Relaxed structures: amorphous Nb88La12 oxide

A learned potential made each cell by melting and quenching, and DFT then relaxed it at 0 K.

A cell of the glass, with its volume free (La4Nb26O71), relaxed in r2SCAN+rVV10:
101
Lattice="11.2713 0 0 0 11.2713 0 0 0 11.2713" pbc="T T T"
O 7.547 6.08 0.046
O 1.832 8.273 0.091
Nb 4.72 9.991 0.099
O 6.5 10.146 0.411
Nb 10.727 11.181 0.483
O 0.172 1.935 0.658
O 4.07 2.968 0.722
O 8.991 0.718 0.916
O 3.85 0.085 1.077
O 5.204 5.588 1.237
Nb 3.591 4.71 1.336
O 0.161 6.521 1.338
O 4.33 8.68 1.287
Nb 8.749 2.689 1.544
O 10.103 9.709 1.697
O 1.742 3.811 1.929
Nb 6.967 6.054 2.042
Nb 4.024 1.629 2.111
O 7.283 3.675 2.135
O 7.031 7.808 2.201
O 10.25 3.493 2.345
O 0.118 0.355 2.448
Nb 0.688 2.406 2.422
La 7.723 10.319 2.389
O 8.816 5.828 2.695
O 5.587 1.146 2.936
O 3.095 5.878 2.907
O 1.603 9.145 2.91
O 2.414 1.535 3.045
Nb 10.539 6.351 2.959
O 4.339 3.581 3.169
Nb 11.25 9.815 3.318
O 8.465 1.514 3.356
La 3.711 8.34 3.486
O 10.455 8.02 3.736
O 6.179 5.637 3.8
O 5.898 9.656 3.982
O 0.164 5.301 4.175
O 9.497 10.608 4.248
La 6.577 2.799 4.349
O 11.17 2.42 4.5
Nb 3.679 4.812 4.477
Nb 9.729 1.134 4.857
O 0.728 10.809 4.907
O 4.262 6.564 5.146
O 2.24 3.903 5.153
O 3.683 10.097 5.405
O 7.804 7.292 5.638
Nb 6.247 6.295 5.692
O 1.715 8.374 5.722
O 8.422 2.188 5.786
Nb 0.332 4.204 5.792
Nb 5.867 10.138 5.774
O 4.885 4.131 5.868
O 7.35 4.667 5.892
O 5.917 0.71 6.012
Nb 2.008 10.392 6.178
O 7.67 9.829 6.31
O 9.899 4.458 6.391
O 10.233 0.546 6.638
O 5.54 8.223 6.585
O 1.061 5.724 6.752
O 10.487 7.76 6.823
O 2.256 0.798 6.969
Nb 8.713 8.359 7.111
Nb 8.305 3.66 7.287
Nb 1.089 7.512 7.25
O 0.676 3.092 7.367
O 5.753 5.893 7.556
O 6.568 2.849 7.848
O 5.059 10.307 7.757
O 4.307 2.15 7.915
Nb 4.968 4.108 7.939
O 3.117 7.412 7.892
O 1.414 9.664 7.944
Nb 2.34 2.421 8.018
O 9.344 2.415 8.244
O 3.129 4.271 8.153
O 9.446 9.738 8.245
Nb 9.391 0.334 8.316
Nb 5.708 0.811 8.302
Nb 4.588 8.358 8.325
O 7.94 7.456 8.48
O 7.546 0.441 8.597
O 8.203 4.906 8.697
O 0.839 7.551 9.225
Nb 6.931 6.061 9.614
O 1.835 2.112 9.66
O 5.604 4.661 9.673
O 5.609 7.569 9.672
O 3.643 9.441 9.744
O 10.401 0.674 9.839
O 5.144 0.495 9.948
La 10.848 3.146 9.903
O 11.186 5.359 10.133
Nb 1.34 9.513 10.056
O 10.799 9.578 10.551
Nb 1.079 6.501 10.912
O 8.874 3.264 11.117
O 2.65 5.484 11.136
O 1.411 11.014 11.151

A cell of the glass, with its volume free (La4Nb26O71), relaxed in r2SCAN+rVV10:
101
Lattice="11.5083 0 0 0 11.5083 0 0 0 11.5083" pbc="T T T"
O 2.83 1.961 0.017
O 11.016 2.639 0.134
Nb 7.673 4.974 0.149
Nb 4.164 0.538 0.345
Nb 10.589 6.447 0.362
O 3.316 4.766 0.505
O 11.48 11.381 0.772
O 5.883 11.131 0.853
Nb 6.884 1.555 1.052
O 0.462 5.113 1.075
O 7.791 9.196 1.095
O 6.316 5.306 1.251
O 9.403 4.806 1.37
O 2.699 7.171 1.364
O 5.064 1.944 1.644
O 3.266 10.931 1.568
Nb 10.657 3.441 1.796
O 10.491 7.506 1.755
Nb 3.276 8.946 1.945
O 1.287 9.285 2.031
Nb 2.177 5.557 2.073
O 5.199 9.016 2.327
Nb 6.795 9.983 2.332
O 7.352 2.935 2.41
O 7.506 0.397 2.59
O 9.739 2.014 2.561
Nb 0.377 10.779 2.648
O 0.938 1.202 2.911
O 2.734 3.675 2.85
La 5.276 4.044 3.057
O 10.298 10.194 3.219
O 0.194 3.713 3.326
O 3.791 5.886 3.424
O 1.239 6.324 3.454
O 3.153 8.477 3.745
Nb 8.285 1.949 3.873
Nb 1.711 2.511 3.907
O 7.775 9.397 3.903
La 10.856 7.562 4.076
O 8.753 6.619 4.336
O 3.289 1.498 4.388
O 1.215 10.494 4.423
O 6.393 2.008 4.575
O 5.361 10.819 4.564
O 8.893 3.447 4.819
O 6.562 4.991 4.813
Nb 3.007 6.878 4.883
O 8.918 0.583 5.034
Nb 4.948 0.966 5.135
Nb 8.866 10.18 5.228
Nb 8.256 5.221 5.354
O 10.758 5.432 5.637
O 1.38 7.871 5.626
O 2.221 5.186 5.674
O 10.418 9.274 5.676
O 1.101 2.739 5.787
O 4.338 7.322 6.003
O 4.525 3.12 6.213
Nb 1.265 9.737 6.162
Nb 0.631 4.731 6.521
O 7.719 9.88 6.576
La 5.388 9.37 6.66
O 0.463 0.064 6.751
O 2.945 9.982 6.754
O 5.006 0.593 6.983
O 8.225 5.627 7.221
Nb 0.964 1.601 7.533
Nb 4.664 2.429 7.822
O 11.404 3.312 7.838
O 2.718 1.657 7.949
O 0.408 9.112 7.869
O 0.871 5.916 7.961
O 6.472 2.634 8.286
O 10.136 7.189 8.705
O 7.325 0.038 8.81
Nb 0.582 7.575 8.85
O 7.439 7.937 8.837
Nb 8.427 6.459 8.932
O 5.017 9.327 8.917
O 2.489 7.816 9.135
O 4.051 3.666 9.199
O 0.245 1.195 9.342
O 9.247 2.294 9.266
Nb 7.451 1.619 9.634
Nb 10.79 3.23 9.801
Nb 3.43 9.335 9.85
O 7.157 5.257 9.888
O 1.218 3.882 10.013
O 10.044 4.846 10.11
O 10.014 10.159 10.077
O 1.463 10.035 10.169
O 3.749 11.299 10.219
La 7.667 9.807 10.333
Nb 0.001 11.084 10.469
Nb 2.893 3.601 10.672
O 5.748 1.586 10.751
O 0.237 7.389 10.751
O 8.771 6.721 11.173
O 8.07 0.599 11.29
O 7.678 3.084 11.412
O 3.942 8.818 11.489

A cell of the glass, with its volume free (La4Nb26O71), relaxed in r2SCAN+rVV10:
101
Lattice="11.3912 0 0 0 11.3912 0 0 0 11.3912" pbc="T T T"
O 5.081 8.455 0.246
Nb 8.678 10.116 0.209
O 8.265 0.466 0.335
O 2.163 6.563 0.617
O 1.256 11.353 0.559
Nb 6.486 1.432 0.657
O 4.601 1.877 0.825
O 10.747 4.775 0.761
O 8.991 7.302 0.818
Nb 6.727 7.653 0.792
Nb 2.978 0.923 0.918
O 8.085 4.639 1.009
Nb 0.604 9.805 1.299
O 10.115 9.9 1.388
Nb 9.418 5.728 1.719
O 7.502 9.378 1.757
O 3.603 10.81 1.833
O 1.648 4.732 2.067
O 6.498 6.48 2.098
O 2.165 2.025 2.169
O 1.957 8.684 2.198
O 6.872 1.917 2.332
O 11.287 6.749 2.481
Nb 1.676 6.68 2.719
O 4.332 3.732 3.076
Nb 3.635 9.4 3.205
Nb 2.593 3.539 3.314
O 5.493 9.31 3.338
O 0.457 10.688 3.313
La 6.69 4.099 3.366
O 3.642 7.399 3.415
O 9.006 5.388 3.547
Nb 7.34 9.695 3.78
O 9.032 10.719 3.804
O 2.371 5.44 4.278
O 8.212 8.14 4.286
O 1.362 7.649 4.589
O 5.666 5.898 4.665
O 3.088 10.156 4.699
Nb 10.698 10.782 4.681
O 6.731 11.248 4.786
O 8.347 3.311 4.908
O 10.481 8.866 5.045
O 2.245 2.987 5.076
Nb 4.097 6.486 5.139
O 11.337 4.281 5.22
O 10.895 1.229 5.417
Nb 9.487 4.836 5.402
O 5.86 3.345 5.747
O 9.953 6.696 5.9
O 6.864 9.093 5.98
Nb 1.618 4.571 6.205
Nb 0.548 7.94 6.192
O 4.493 8.031 6.184
Nb 8.837 8.388 6.178
O 0.391 10.314 6.425
O 3.456 5.194 6.491
O 8.067 5.128 6.593
Nb 7.301 3.282 6.748
Nb 6.626 11.158 6.678
O 4.902 0.2 6.849
O 0.882 6.15 6.849
O 9.036 10.219 6.753
Nb 11.051 2.073 7.06
O 9.71 3.292 7.066
La 2.738 10.628 7.121
O 7.504 1.351 7.169
O 2.005 8.386 7.318
O 5.671 6.043 7.492
Nb 5.956 7.904 7.502
O 1.003 3.546 7.693
O 7.899 7.59 7.727
O 1.597 1.234 7.829
O 10.48 8.35 7.756
O 10.373 0.843 8.255
O 6.313 9.878 8.321
Nb 10.707 10.291 8.296
O 3.842 3.141 8.393
O 6.673 3.865 8.517
Nb 4.549 4.966 8.657
O 0.947 10.142 8.984
Nb 2.302 2.438 9.103
O 4.978 7.877 9.091
O 3.012 5.772 9.165
O 3.669 10.048 9.506
O 8.923 4.911 9.615
La 9.378 7.177 9.647
La 2.267 7.973 9.742
O 9.729 9.917 9.935
O 0.308 6.264 10.034
Nb 5.374 9.69 10.077
O 2.891 1.224 10.349
Nb 7.296 4.541 10.316
O 5.246 4.846 10.343
O 1.539 3.586 10.457
O 7.457 8.983 10.612
O 7.114 6.47 10.675
O 7.059 2.719 10.901
O 5.778 11.171 11.124
Nb 1.014 5.193 11.333
O 0.605 8.717 11.262

A cell of the glass, with its volume free (La4Nb26O71), relaxed in r2SCAN+rVV10:
101
Lattice="11.6246 0 0 0 11.6246 0 0 0 11.6246" pbc="T T T"
O 0.735 9.119 0.039
O 4.256 0.708 0.133
Nb 7.75 11.126 0.11
O 0.768 5.798 0.189
O 3.463 9.783 0.428
Nb 11.21 0.505 0.7
O 1.576 0.691 0.675
Nb 11.433 4.132 0.766
Nb 0.124 7.501 0.831
O 10.718 2.221 0.895
Nb 5.069 8.956 1.233
O 6.935 9.504 1.517
O 5.891 5.605 1.634
O 7.65 0.313 1.726
Nb 3.344 0.106 1.78
O 10.258 7.962 1.903
O 4.925 10.715 2.306
O 11.101 11.365 2.349
O 11.428 4.536 2.428
O 1.195 7.306 2.409
O 4.621 7.834 2.504
O 2.065 10.743 2.778
O 3.794 1.457 2.913
Nb 6.873 10.739 3.225
O 7.965 7.199 3.403
O 8.641 10.04 3.515
Nb 9.387 8.228 3.595
O 5.742 3.726 3.78
O 6.231 0.73 4.005
La 5.788 6.25 3.965
Nb 0.555 10.954 3.959
O 11.611 9.171 4.112
O 0.905 1.286 4.267
Nb 1.084 7.289 4.319
Nb 5.022 2.235 4.358
O 6.179 9.449 4.372
O 10.567 6.958 4.6
O 1.555 5.518 4.801
O 2.563 8.171 4.802
O 3.223 2.892 5.09
O 10.425 11.36 5.146
O 1.717 10.957 5.543
O 4.133 5.619 5.576
O 9.091 8.639 5.699
O 6.534 7.255 5.946
Nb 1.616 1.379 6
Nb 2.75 4.583 6.012
O 5.568 2.184 6.203
O 1.015 3.201 6.331
Nb 6.39 9.018 6.3
O 0.638 7.613 6.435
O 7.62 10.639 6.388
Nb 9.486 10.567 6.461
Nb 10.435 7.467 6.594
O 10.487 5.467 6.654
O 4.686 9.401 6.685
La 2.435 9.303 6.922
O 3.222 1.095 7.049
O 0.36 0.771 7.252
O 10.693 9.351 7.371
O 10.264 2.831 7.529
Nb 11.514 4.271 7.545
O 1.674 5.245 7.604
O 3.803 3.863 7.695
Nb 4.633 2.205 7.831
O 9.63 11.5 8.214
O 6.818 8.641 8.31
O 9.718 7.202 8.433
O 5.174 0.451 8.738
Nb 10.734 1.39 8.684
O 6.312 2.778 8.78
O 1.241 9.089 9.01
O 0.766 2.613 9.089
O 8.5 4.484 9.22
O 11.266 5.076 9.31
O 4.007 9.43 9.417
O 3.389 2.31 9.687
La 10.617 9.47 9.735
O 9.474 2.11 9.915
La 2.43 4.907 9.915
Nb 9.606 5.863 9.921
Nb 7.692 2.867 9.981
O 2.538 11.401 9.953
Nb 6.838 8.434 10.09
O 0.057 0.464 10.239
Nb 4.446 11.271 10.17
Nb 1.839 1.65 10.411
Nb 2.438 8.969 10.437
O 7.597 6.651 10.452
O 2.65 7.208 10.556
O 8.329 9.363 10.595
O 7.307 0.962 10.714
O 4.618 5.081 10.668
O 10.428 7.397 10.938
O 6.003 10.193 10.906
O 7.09 3.847 11.431
O 5.513 7.662 11.407
O 1.499 3.239 11.528
Nb 6.128 5.556 11.517
O 9.853 4.893 11.603
O 9.69 11.142 11.588
